Relaxed point defects in AgGa5Se8 (P-4)

Each is one defect in a periodic cell, named by the atoms that it adds and removes. Nearby atoms may have rearranged, and its site needn't be the most stable one. Unless it was free, the lattice is the bulk crystal's, which may come from another functional.

Se in place of one Ag atom (Ag3Ga20Se33, charge +2, atomic moments summing to 0.7 μB), relaxed in r2SCAN+rVV10:
56
Lattice="-11.176 0 0 0 -11.176 0 -5.588 -5.588 10.8685" pbc="T T T"
Ag -5.595 -11.166 0.013
Ga -2.801 -8.39 0.073
Ga -8.308 -2.89 0.078
Se -10.819 -0.331 0.328
Se -7.167 -6.93 1.509
Se -1.59 -6.901 1.521
Se -9.645 -4.257 1.533
Se -4.011 -4.195 1.525
Se -7.177 -1.355 1.532
Se -1.649 -1.44 1.484
Se -4.032 -9.818 1.562
Se -9.522 -9.626 1.561
Ga -5.599 -8.366 2.571
Ga -11.24 -8.296 2.63
Ga -11.193 -2.847 2.628
Ga -5.591 -2.768 2.579
Se -9.77 -12.495 3.967
Se -4.125 -12.482 3.985
Se -12.629 -9.832 3.985
Se -7.028 -9.827 4.009
Se -9.74 -6.919 4.028
Se -4.164 -6.889 3.98
Se -12.644 -4.275 4.029
Se -7.036 -4.244 3.97
Ga -2.804 -13.949 5.446
Ga -11.192 -11.171 5.427
Ga -5.585 -11.165 5.436
Ga -2.816 -8.359 5.406
Ga -5.616 -5.582 5.415
Ga -8.381 -2.777 5.395
Ga -8.384 -8.395 5.464
Ga -11.17 -5.575 5.469
Se -6.901 -12.651 6.853
Se -12.482 -12.632 6.87
Se -9.864 -9.751 6.871
Se -4.263 -9.701 6.866
Se -12.52 -7.038 6.885
Se -6.901 -7.035 6.876
Se -9.829 -4.107 6.87
Se -4.306 -4.118 6.859
Ga -13.96 -11.165 8.232
Ga -8.376 -11.207 8.241
Ga -13.958 -5.511 8.189
Ga -8.384 -5.59 8.258
Se -12.534 -15.199 9.317
Se -9.749 -12.798 9.334
Se -15.401 -12.711 9.281
Se -12.54 -9.618 9.333
Se -6.987 -9.607 9.287
Se -15.338 -7.19 9.325
Se -9.862 -7.115 9.285
Se -6.937 -15.276 9.453
Ga -8.499 -8.446 10.73
Ga -13.911 -13.857 10.75
Ag -11.126 -11.208 10.833
Ag -5.612 -11.169 10.805

Se in place of one Ga atom (Ag4Ga19Se33, charge +1), relaxed in r2SCAN+rVV10:
56
Lattice="-11.176 0 0 0 -11.176 0 -5.588 -5.588 10.8685" pbc="T T T"
Ga -2.821 -8.372 0.006
Ag -5.586 -5.591 0.007
Ga -2.776 -2.8 0.025
Se -8.14 -8.473 0.051
Se -4.095 -9.764 1.518
Se -1.589 -6.924 1.504
Se -9.629 -4.2 1.514
Se -4.006 -4.216 1.546
Se -7.171 -1.354 1.499
Se -1.571 -1.348 1.535
Se -9.666 -9.814 1.595
Se -7.142 -6.75 1.722
Ga -5.602 -2.786 2.544
Ga -11.243 -8.328 2.62
Ga -11.182 -2.773 2.585
Ga -5.558 -8.299 2.653
Se -9.73 -12.502 4.006
Se -4.179 -12.493 3.98
Se -12.636 -9.871 3.974
Se -7.031 -9.795 4.004
Se -9.762 -6.907 4.012
Se -7.046 -4.279 3.962
Se -12.625 -4.249 4.002
Se -4.101 -6.896 4.061
Ga -11.177 -11.171 5.424
Ga -5.621 -11.182 5.425
Ga -5.617 -5.581 5.436
Ga -8.377 -2.815 5.444
Ga -2.824 -2.788 5.405
Ga -13.976 -8.44 5.455
Ga -8.397 -8.367 5.455
Ga -11.207 -5.586 5.453
Se -12.507 -12.633 6.844
Se -6.903 -12.619 6.886
Se -4.295 -9.773 6.895
Se -9.859 -9.732 6.869
Se -12.485 -7.115 6.857
Se -6.915 -7.037 6.885
Se -9.857 -4.146 6.876
Se -4.277 -4.141 6.856
Ga -13.988 -5.666 8.17
Ga -13.939 -11.187 8.253
Ga -8.397 -11.178 8.284
Ga -8.394 -5.596 8.302
Se -12.412 -15.288 8.992
Se -6.993 -15.179 9.345
Se -9.822 -12.738 9.34
Se -12.57 -9.621 9.347
Se -6.967 -9.618 9.336
Se -15.407 -7.134 9.339
Se -15.297 -12.826 9.442
Se -9.793 -7.153 9.391
Ag -11.256 -16.696 10.807
Ag -5.555 -11.197 10.799
Ag -5.606 -16.737 10.863
Ga -13.99 -8.369 10.856

Ag in place of one Se atom (Ag5Ga20Se31, charge +1), loosely relaxed in r2SCAN+rVV10:
56
Lattice="-11.176 0 0 0 -11.176 0 -5.588 -5.588 10.8685" pbc="T T T"
Ga -2.798 -8.359 0.023
Ag -5.686 -5.567 0.037
Ag -0.025 -5.622 0.031
Ag -10.835 -10.587 0.358
Se -7.167 -1.291 1.416
Se -1.465 -1.253 1.389
Se -4.045 -9.805 1.524
Se -7.291 -7.067 1.465
Se -9.631 -4.19 1.542
Se -4.062 -4.118 1.476
Se -1.454 -7.112 1.586
Ag -8.883 -10.305 2.135
Ga -11.089 -8.784 2.347
Ga -5.586 -8.336 2.518
Ga -11.221 -2.76 2.533
Ga -5.619 -2.706 2.574
Se -9.811 -7.061 3.931
Se -4.152 -6.885 3.931
Se -12.647 -4.227 3.948
Se -7.05 -4.224 3.935
Se -9.796 -12.482 4.014
Se -4.166 -12.457 3.987
Se -12.658 -9.928 3.997
Se -7.014 -9.741 4.056
Ga -11.206 -5.645 5.345
Ga -2.801 -13.952 5.416
Ga -2.827 -8.408 5.366
Ga -5.607 -5.573 5.371
Ga -8.395 -2.798 5.412
Ga -11.235 -11.164 5.488
Ga -5.615 -11.198 5.473
Ga -8.447 -8.318 5.484
Se -12.548 -7.067 6.824
Se -9.858 -4.193 6.807
Se -4.284 -4.136 6.813
Se -12.518 -12.652 6.91
Se -6.946 -12.648 6.878
Se -9.872 -9.739 6.897
Se -4.293 -9.704 6.879
Se -6.88 -7.024 6.853
Ga -13.996 -5.601 8.203
Ga -14.024 -11.21 8.304
Ga -8.407 -11.181 8.313
Ga -8.336 -5.577 8.267
Se -12.564 -15.224 9.268
Se -15.448 -12.799 9.347
Se -6.953 -9.635 9.346
Se -9.774 -7.156 9.258
Se -6.951 -15.198 9.402
Se -9.83 -12.724 9.392
Se -12.672 -9.573 9.352
Se -15.505 -6.865 9.538
Ag -11.104 -5.559 10.747
Ga -14.052 -14.152 10.812
Ga -8.354 -8.322 10.812
Ga -14.094 -8.338 10.853

Ag in place of one Se atom (Ag5Ga20Se31, charge -1), relaxed in r2SCAN+rVV10:
56
Lattice="-11.176 0 0 0 -11.176 0 -5.588 -5.588 10.8685" pbc="T T T"
Ga -8.385 -8.362 0.02
Ga -2.822 -8.323 0.038
Ag -0.075 -5.615 0.047
Se -9.651 -9.758 1.533
Se -4.019 -9.784 1.522
Se -7.13 -6.954 1.523
Se -9.612 -4.248 1.534
Se -3.999 -4.224 1.463
Se -7.098 -1.454 1.459
Se -1.542 -1.372 1.499
Se -1.681 -6.9 1.623
Ga -5.629 -8.432 2.626
Ga -11.204 -8.309 2.606
Ga -5.595 -2.895 2.606
Ga -11.189 -2.822 2.572
Se -7.063 -10.049 3.791
Se -4.133 -12.582 3.97
Se -9.777 -12.507 3.97
Se -12.669 -9.822 3.995
Se -9.731 -6.977 4.018
Se -12.589 -4.288 4.025
Se -7.023 -4.314 4.114
Se -4.403 -6.902 4.21
Ga -5.615 -11.198 5.309
Ga -11.241 -11.202 5.421
Ga -2.831 -8.329 5.408
Ga -11.09 -5.619 5.429
Ga -8.412 -2.791 5.403
Ga -2.804 -2.848 5.424
Ga -8.113 -8.443 5.534
Ga -5.908 -5.674 5.923
Se -6.931 -12.594 6.813
Se -9.945 -9.793 6.819
Se -4.28 -9.768 6.799
Se -12.528 -12.673 6.856
Se -12.503 -7.02 6.858
Se -9.722 -4.212 6.879
Se -4.228 -4.115 6.909
Ag -6.578 -7.648 7.406
Ga -8.478 -11.173 8.174
Ga -7.888 -5.495 8.156
Ga -13.959 -11.184 8.256
Ga -13.95 -5.556 8.257
Se -9.536 -6.963 9.195
Se -9.805 -12.754 9.316
Se -12.553 -9.586 9.28
Se -7.01 -9.621 9.298
Se -15.377 -7.135 9.323
Se -12.545 -15.211 9.389
Se -6.848 -14.958 9.432
Se -15.379 -12.683 9.373
Ag -5.601 -16.733 10.819
Ag -11.199 -11.178 10.803
Ga -13.979 -8.451 10.849
Ga -8.409 -8.32 10.833
Ag -11.092 -5.657 10.805

Ag in place of one Se atom (Ag5Ga20Se31, charge -3), relaxed in r2SCAN+rVV10:
56
Lattice="-11.176 0 0 0 -11.176 0 -5.588 -5.588 10.8685" pbc="T T T"
Ga -8.387 -8.361 0.007
Ga -8.364 -2.803 0.029
Ag -5.652 -11.19 0.104
Se -1.56 -1.388 1.45
Se -9.641 -9.765 1.523
Se -3.946 -9.796 1.465
Se -7.12 -6.985 1.524
Se -1.551 -6.876 1.529
Se -9.604 -4.239 1.528
Se -4.036 -4.244 1.556
Se -7.167 -1.44 1.629
Ga -11.196 -2.81 2.542
Ga -5.537 -8.448 2.571
Ga -11.159 -8.285 2.598
Ga -5.639 -2.911 2.695
Se -6.992 -9.968 3.809
Se -4.085 -6.934 3.859
Se -4.124 -12.553 3.993
Se -9.763 -12.548 3.991
Se -12.598 -9.851 3.965
Se -9.751 -6.906 4.004
Se -12.618 -4.236 3.99
Se -6.947 -4.358 4.185
Ga -5.618 -11.176 5.322
Ga -2.798 -8.347 5.319
Ga -11.192 -11.209 5.425
Ga -11.131 -5.558 5.404
Ga -8.399 -2.882 5.435
Ga -13.943 -13.968 5.456
Ga -8.104 -8.289 5.627
Ga -5.551 -6.01 5.799
Se -6.952 -12.576 6.816
Se -9.985 -9.78 6.847
Se -4.259 -9.732 6.777
Se -12.532 -7.002 6.811
Se -4.196 -4.078 6.845
Se -12.48 -12.647 6.875
Se -9.84 -4.179 6.894
Ag -6.52 -7.594 7.475
Ga -13.965 -11.169 8.248
Ga -8.507 -11.157 8.171
Ga -8.131 -5.829 8.231
Ga -13.971 -5.509 8.226
Se -6.994 -15.052 9.329
Se -15.385 -12.716 9.333
Se -12.573 -9.567 9.3
Se -7.077 -9.589 9.3
Se -12.542 -15.204 9.4
Se -9.815 -12.716 9.362
Se -9.959 -7.151 9.411
Se -15.342 -7.087 9.377
Ag -5.646 -16.657 10.793
Ag -11.224 -11.132 10.834
Ag -5.597 -11.124 10.807
Ga -8.332 -13.903 10.86
Ga -8.542 -8.343 10.856

Ag in place of one Se atom (Ag5Ga20Se31, charge -2, atomic moments summing to 0.7 μB), relaxed in r2SCAN+rVV10:
56
Lattice="-11.176 0 0 0 -11.176 0 -5.588 -5.588 10.8685" pbc="T T T"
Ga -8.381 -8.358 0.011
Ga -2.791 -8.319 0.001
Ga -8.379 -2.829 0.011
Ag -5.61 -0.024 0.044
Se -9.644 -9.758 1.52
Se -3.97 -9.797 1.484
Se -7.122 -6.968 1.525
Se -9.61 -4.254 1.524
Se -4.018 -4.246 1.525
Se -1.551 -1.385 1.48
Se -1.627 -6.887 1.562
Se -7.147 -1.441 1.557
Ga -5.57 -8.443 2.581
Ga -11.182 -8.29 2.584
Ga -5.619 -2.898 2.645
Ga -11.184 -2.819 2.557
Se -7.012 -10.008 3.79
Se -4.129 -12.565 3.977
Se -9.764 -12.55 4
Se -12.624 -9.838 3.964
Se -9.746 -6.94 3.995
Se -4.217 -6.925 4.013
Se -12.594 -4.251 4.018
Se -6.974 -4.334 4.132
Ga -5.616 -11.188 5.314
Ga -11.213 -11.203 5.417
Ga -2.799 -8.345 5.354
Ga -11.11 -5.598 5.416
Ga -8.387 -2.857 5.434
Ga -13.959 -2.809 5.444
Ga -8.11 -8.37 5.571
Ga -5.708 -5.837 5.83
Se -6.94 -12.578 6.824
Se -9.979 -9.783 6.834
Se -4.273 -9.735 6.781
Se -12.516 -7.017 6.838
Se -12.505 -12.644 6.865
Se -9.758 -4.235 6.89
Se -4.205 -4.086 6.877
Ag -6.54 -7.599 7.437
Ga -8.501 -11.154 8.168
Ga -13.958 -5.528 8.239
Ga -13.968 -11.166 8.255
Ga -8.032 -5.706 8.27
Se -9.817 -12.728 9.332
Se -12.568 -9.575 9.296
Se -7.051 -9.587 9.291
Se -9.79 -7.072 9.349
Se -12.541 -15.196 9.386
Se -6.93 -15.017 9.37
Se -15.384 -12.693 9.355
Se -15.354 -7.106 9.358
Ag -5.631 -16.696 10.814
Ag -11.213 -11.152 10.824
Ag -5.646 -11.153 10.847
Ga -8.48 -8.345 10.864

Ag in place of one Ga atom (Ag5Ga19Se32, charge -2), relaxed in r2SCAN+rVV10:
56
Lattice="-11.176 0 0 0 -11.176 0 -5.588 -5.588 10.8685" pbc="T T T"
Ga -8.381 -8.382 0.04
Ga -2.795 -8.387 0.001
Ga -8.385 -2.796 0.003
Se -3.963 -9.832 1.519
Se -7.11 -6.994 1.544
Se -1.623 -6.932 1.508
Se -9.604 -4.208 1.523
Se -4.026 -4.209 1.506
Se -7.155 -1.375 1.507
Se -1.554 -1.373 1.488
Se -9.648 -9.763 1.557
Ga -5.582 -8.485 2.606
Ga -11.182 -8.269 2.608
Ga -11.179 -2.79 2.572
Ga -5.586 -2.788 2.572
Se -6.959 -9.967 3.895
Se -9.807 -6.784 3.895
Se -9.767 -12.502 4.01
Se -4.128 -12.532 3.996
Se -12.597 -9.819 4.021
Se -4.17 -6.934 4.02
Se -12.635 -4.221 3.998
Se -7.001 -4.248 4.013
Ga -5.601 -11.172 5.372
Ga -13.971 -8.38 5.443
Ag -8.386 -8.379 5.41
Ga -11.17 -5.592 5.376
Ga -8.383 -2.79 5.425
Ga -2.796 -2.793 5.425
Ga -11.183 -11.169 5.499
Ga -5.593 -5.598 5.499
Se -6.924 -12.61 6.847
Se -9.826 -4.168 6.843
Se -12.523 -12.663 6.872
Se -4.264 -9.754 6.856
Se -12.49 -7.024 6.862
Se -4.235 -4.117 6.864
Se -9.981 -9.792 6.96
Se -6.776 -6.982 6.971
Ga -8.496 -11.185 8.228
Ga -8.265 -5.59 8.235
Ga -13.973 -11.189 8.268
Ga -13.967 -5.587 8.266
Se -6.948 -15.136 9.337
Se -7.02 -9.655 9.305
Se -12.581 -9.614 9.344
Se -9.746 -7.113 9.314
Se -12.573 -15.207 9.365
Se -9.816 -12.795 9.35
Se -15.375 -12.729 9.374
Se -15.368 -7.147 9.351
Ag -5.578 -16.726 10.835
Ag -11.183 -11.19 10.838
Ga -8.38 -8.388 10.837
Ag -5.613 -11.156 10.863
Ag -11.148 -5.595 10.853

Ga in place of one Se atom (Ag4Ga21Se31, charge +3), relaxed in r2SCAN+rVV10:
56
Lattice="-11.176 0 0 0 -11.176 0 -5.588 -5.588 10.8685" pbc="T T T"
Ga -2.773 -8.354 0.047
Ag -10.702 -10.593 0.669
Se -4.142 -4.169 1.429
Se -7.14 -1.334 1.367
Se -1.504 -1.311 1.446
Se -7.353 -7.058 1.507
Se -4.017 -9.8 1.561
Se -1.419 -7.064 1.561
Se -9.619 -4.214 1.575
Ga -8.858 -10.988 2.357
Ga -11.185 -8.722 2.501
Ga -5.6 -8.349 2.474
Ga -11.311 -2.878 2.517
Ga -5.605 -2.772 2.643
Se -4.2 -6.879 3.891
Se -7.07 -4.257 3.949
Se -4.167 -12.472 3.975
Se -12.722 -9.935 4.016
Se -7.121 -9.807 3.98
Se -9.824 -7.089 3.953
Se -12.676 -4.291 4.004
Se -9.863 -12.589 4.089
Ga -2.867 -8.347 5.344
Ga -2.812 -13.961 5.429
Ga -5.655 -11.239 5.429
Ga -11.21 -5.662 5.414
Ga -5.607 -5.586 5.387
Ga -11.249 -11.103 5.509
Ga -8.473 -8.341 5.515
Ga -8.335 -2.853 5.478
Se -4.389 -9.642 6.784
Se -9.787 -4.231 6.848
Se -4.33 -4.107 6.831
Se -12.547 -12.591 6.886
Se -6.939 -12.647 6.908
Se -9.89 -9.726 6.935
Se -12.596 -7.076 6.862
Se -6.862 -7.063 6.851
Ga -14.08 -11.074 8.139
Ga -14.045 -5.553 8.208
Ga -8.406 -11.172 8.336
Ga -8.251 -5.604 8.34
Se -12.405 -15.269 9.135
Se -15.407 -12.71 9.247
Se -6.956 -9.615 9.346
Se -12.709 -9.536 9.321
Se -9.769 -7.144 9.281
Se -9.801 -12.767 9.382
Se -6.84 -15.273 9.592
Se -15.542 -6.753 9.647
Ga -13.542 -13.63 10.338
Ag -11.055 -16.698 10.789
Ag -11.361 -11.216 10.807
Ga -14.188 -8.382 10.811
Ga -8.383 -8.348 10.835
Ag -16.757 -11.177 10.86

Ga in place of one Se atom (Ag4Ga21Se31, charge -1), loosely relaxed in r2SCAN+rVV10:
56
Lattice="-11.176 0 0 0 -11.176 0 -5.588 -5.588 10.8685" pbc="T T T"
Ga -8.378 -8.352 0
Ga -2.788 -8.298 0.021
Ga -8.389 -2.819 0.004
Ga -2.873 -2.756 0.003
Ag -5.72 -11.108 0.196
Se -9.608 -9.786 1.507
Se -3.981 -9.748 1.532
Se -7.146 -6.939 1.524
Se -1.522 -6.865 1.491
Se -9.623 -4.272 1.484
Se -3.976 -4.274 1.529
Se -1.545 -1.395 1.505
Se -7.184 -1.482 1.625
Ga -11.149 -8.321 2.55
Ga -5.581 -8.375 2.592
Ga -5.598 -2.93 2.636
Ga -11.164 -2.836 2.555
Se -12.592 -9.858 3.931
Se -7.026 -9.931 3.887
Se -9.729 -12.592 4.011
Se -4.132 -12.567 3.971
Se -9.709 -6.965 4.014
Se -4.079 -6.915 3.961
Se -12.572 -4.272 4.017
Se -6.919 -4.384 4.156
Ga -5.589 -11.201 5.349
Ga -11.207 -11.25 5.383
Ga -13.92 -8.387 5.362
Ga -11.109 -5.616 5.446
Ga -13.953 -2.828 5.434
Ga -8.301 -8.48 5.495
Ga -8.341 -2.901 5.462
Ga -5.473 -5.881 5.707
Se -6.902 -12.606 6.849
Se -9.953 -9.804 6.801
Se -4.258 -9.728 6.776
Se -12.511 -12.646 6.859
Se -12.481 -7.049 6.86
Se -9.789 -4.223 6.913
Se -4.19 -4.14 6.883
Ga -7.036 -7.168 7.083
Ga -13.99 -11.169 8.237
Ga -8.416 -11.126 8.167
Ga -13.915 -5.549 8.276
Ga -8.319 -5.711 8.464
Se -7.032 -9.395 9.125
Se -15.394 -12.715 9.327
Se -9.766 -12.665 9.336
Se -12.585 -9.597 9.299
Se -15.35 -7.11 9.34
Se -12.516 -15.17 9.381
Se -7.013 -15.121 9.388
Se -9.964 -7.092 9.52
Ag -5.657 -11.037 10.684
Ag -5.613 -16.731 10.827
Ag -11.211 -11.137 10.835

Ga in place of one Se atom (Ag4Ga21Se31, charge -3), relaxed in r2SCAN+rVV10:
56
Lattice="-11.176 0 0 0 -11.176 0 -5.588 -5.588 10.8685" pbc="T T T"
Ag -5.605 -11.169 0
Ga -8.382 -8.395 0.009
Ga -8.359 -2.788 0.015
Ga -2.929 -2.764 0.003
Se -9.647 -9.778 1.534
Se -3.985 -9.82 1.49
Se -7.123 -7 1.521
Se -1.59 -6.938 1.5
Se -9.592 -4.209 1.526
Se -1.554 -1.377 1.456
Se -7.191 -1.337 1.536
Se -4.081 -4.181 1.571
Ga -5.535 -8.427 2.607
Ga -11.183 -8.305 2.603
Ga -11.186 -2.786 2.554
Ga -5.655 -2.765 2.649
Se -7.017 -9.85 3.944
Se -9.765 -12.504 3.986
Se -4.132 -12.483 4.009
Se -12.617 -9.844 3.988
Se -9.77 -6.916 3.996
Se -4.152 -6.914 3.959
Se -12.622 -4.232 3.967
Se -6.986 -4.216 4.06
Ga -11.181 -11.173 5.446
Ga -5.632 -11.148 5.38
Ga -2.816 -8.344 5.355
Ga -11.144 -5.561 5.384
Ga -8.412 -2.842 5.41
Ga -2.81 -2.813 5.437
Ga -8.006 -8.076 5.705
Ga -5.9 -5.988 5.7
Se -6.959 -12.588 6.839
Se -4.205 -9.782 6.84
Se -9.895 -9.749 6.824
Se -12.526 -7.004 6.818
Se -4.268 -4.162 6.765
Se -12.45 -12.694 6.854
Se -9.82 -4.195 6.862
Ga -6.356 -7.63 7.53
Ga -8.079 -5.874 8.086
Ga -13.91 -11.226 8.243
Ga -8.517 -11.175 8.202
Ga -14.015 -5.517 8.176
Se -12.576 -15.209 9.339
Se -7.029 -15.129 9.279
Se -15.36 -12.751 9.317
Se -12.573 -9.582 9.307
Se -9.85 -12.751 9.354
Se -7.08 -9.709 9.44
Se -15.364 -7.101 9.37
Se -9.841 -7.122 9.354
Ag -5.644 -16.645 10.791
Ga -8.37 -13.974 10.834
Ag -16.696 -11.21 10.865
Ag -11.204 -11.139 10.853

Ga in place of one Se atom (Ag4Ga21Se31, charge +2, atomic moments summing to 0.7 μB), relaxed in r2SCAN+rVV10:
56
Lattice="-11.176 0 0 0 -11.176 0 -5.588 -5.588 10.8685" pbc="T T T"
Ga -2.81 -8.31 0.019
Ag -0.012 -5.61 0.006
Ag -10.765 -10.554 0.609
Se -7.066 -1.426 1.39
Se -1.489 -1.316 1.437
Se -4.023 -9.785 1.538
Se -7.329 -7.058 1.528
Se -4.052 -4.228 1.461
Se -1.594 -6.936 1.558
Se -9.622 -4.217 1.561
Ga -8.806 -10.923 2.211
Ga -11.262 -8.643 2.326
Ga -5.595 -8.368 2.525
Ga -11.28 -2.856 2.537
Ga -5.553 -2.838 2.642
Se -9.853 -7.063 3.934
Se -4.202 -6.894 3.947
Se -4.162 -12.485 3.985
Se -12.731 -9.889 4.002
Se -7.078 -9.808 4.02
Se -12.661 -4.277 4.017
Se -7.064 -4.272 3.967
Se -9.839 -12.57 4.067
Ga -2.805 -13.957 5.436
Ga -2.853 -8.373 5.382
Ga -11.196 -5.664 5.413
Ga -5.622 -5.596 5.418
Ga -5.635 -11.232 5.455
Ga -11.263 -11.097 5.463
Ga -8.483 -8.321 5.475
Ga -8.358 -2.843 5.464
Se -4.371 -9.657 6.839
Se -4.315 -4.117 6.843
Se -6.943 -12.656 6.906
Se -12.534 -12.59 6.88
Se -9.891 -9.724 6.897
Se -12.584 -7.067 6.876
Se -6.894 -7.062 6.867
Se -9.801 -4.226 6.853
Ga -14.057 -11.096 8.172
Ga -14.036 -5.567 8.221
Ga -8.419 -11.168 8.303
Ga -8.295 -5.601 8.349
Se -12.411 -15.269 9.163
Se -15.404 -12.725 9.278
Se -9.84 -12.746 9.339
Se -12.679 -9.563 9.337
Se -6.955 -9.63 9.324
Se -9.772 -7.172 9.307
Se -6.894 -15.243 9.543
Se -15.518 -6.776 9.647
Ga -13.58 -13.682 10.403
Ag -11.07 -16.723 10.805
Ga -14.141 -8.383 10.825
Ga -8.356 -8.373 10.842
Ag -11.325 -11.211 10.851

Ga in place of one Se atom (Ag4Ga21Se31, charge -2, atomic moments summing to 0.6 μB), loosely relaxed in r2SCAN+rVV10:
56
Lattice="-11.176 0 0 0 -11.176 0 -5.588 -5.588 10.8685" pbc="T T T"
Ga -8.377 -8.362 0.007
Ga -2.783 -8.332 0.003
Ga -2.899 -2.776 0.027
Ag -5.673 -11.131 0.143
Se -9.622 -9.786 1.512
Se -3.974 -9.776 1.525
Se -7.133 -6.956 1.526
Se -1.539 -6.894 1.49
Se -9.606 -4.257 1.5
Se -1.544 -1.389 1.495
Se -4.026 -4.249 1.562
Se -7.204 -1.421 1.588
Ga -11.164 -2.823 2.549
Ga -5.561 -8.39 2.594
Ga -11.162 -8.32 2.57
Ga -5.632 -2.861 2.633
Se -7.021 -9.913 3.89
Se -4.085 -6.902 3.936
Se -9.743 -12.57 4.012
Se -4.135 -12.536 3.988
Se -12.602 -9.855 3.964
Se -9.728 -6.96 4.011
Se -12.575 -4.26 4
Se -6.947 -4.312 4.111
Ga -11.189 -11.217 5.41
Ga -5.608 -11.181 5.362
Ga -2.779 -8.368 5.363
Ga -11.113 -5.607 5.426
Ga -13.941 -2.809 5.427
Ga -8.367 -2.887 5.461
Ga -8.191 -8.376 5.569
Ga -5.562 -5.856 5.659
Se -9.923 -9.777 6.813
Se -4.272 -9.721 6.804
Se -12.502 -7.033 6.845
Se -4.205 -4.118 6.832
Se -12.491 -12.645 6.859
Se -6.924 -12.601 6.852
Se -9.803 -4.225 6.907
Ga -6.742 -7.304 7.209
Ga -13.984 -11.173 8.233
Ga -8.469 -11.164 8.2
Ga -13.963 -5.538 8.239
Ga -8.232 -5.786 8.335
Se -15.381 -12.729 9.329
Se -9.817 -12.721 9.348
Se -12.594 -9.586 9.301
Se -7.076 -9.539 9.272
Se -15.381 -7.123 9.311
Se -12.545 -15.195 9.373
Se -7.023 -15.13 9.351
Se -9.916 -7.105 9.474
Ag -5.617 -11.093 10.74
Ag -5.611 -16.714 10.805
Ag -11.208 -11.128 10.831
Ga -13.987 -8.383 10.867

Ga in place of one Ag atom (Ag3Ga21Se32, charge +2), loosely relaxed in r2SCAN+rVV10:
56
Lattice="-11.176 0 0 0 -11.176 0 -5.588 -5.588 10.8685" pbc="T T T"
Ag -5.583 -11.168 0
Ga -2.817 -8.353 0.101
Ga -8.356 -2.826 0.107
Se -9.728 -9.856 1.407
Se -1.45 -1.32 1.4
Se -7.2 -6.987 1.502
Se -1.557 -6.914 1.542
Se -3.971 -4.183 1.511
Se -4.019 -9.823 1.564
Se -9.607 -4.261 1.561
Se -7.15 -1.342 1.551
Ga -11.243 -8.375 2.627
Ga -5.608 -8.384 2.572
Ga -11.111 -2.795 2.622
Ga -5.567 -2.78 2.567
Se -9.725 -12.48 4.011
Se -4.131 -12.494 3.995
Se -12.634 -9.862 4.016
Se -7.043 -9.85 3.996
Se -9.745 -6.959 4.005
Se -4.156 -6.904 3.968
Se -7.016 -4.257 3.966
Se -12.612 -4.211 4
Ga -5.588 -11.177 5.433
Ga -2.828 -8.376 5.416
Ga -11.181 -5.588 5.437
Ga -5.593 -5.589 5.406
Ga -8.346 -2.793 5.409
Ga -13.966 -13.936 5.459
Ga -11.179 -11.174 5.464
Ga -8.38 -8.414 5.456
Se -6.889 -12.651 6.87
Se -12.477 -12.629 6.904
Se -9.856 -9.739 6.897
Se -4.271 -9.718 6.871
Se -6.876 -7.063 6.86
Se -12.528 -7.044 6.878
Se -9.805 -4.148 6.861
Se -4.285 -4.13 6.852
Ga -8.373 -5.651 8.222
Ga -13.968 -5.535 8.22
Ga -13.976 -11.168 8.27
Ga -8.368 -11.2 8.268
Se -12.526 -15.209 9.31
Se -15.401 -12.74 9.308
Se -6.952 -9.615 9.302
Se -9.822 -7.138 9.319
Se -9.753 -12.787 9.354
Se -12.603 -9.564 9.352
Se -6.921 -15.315 9.469
Se -15.424 -7.039 9.471
Ga -13.943 -13.952 10.776
Ag -11.172 -11.173 10.837
Ag -5.58 -11.169 10.832
Ga -8.404 -8.407 10.774
Ga -5.586 -5.59 10.859
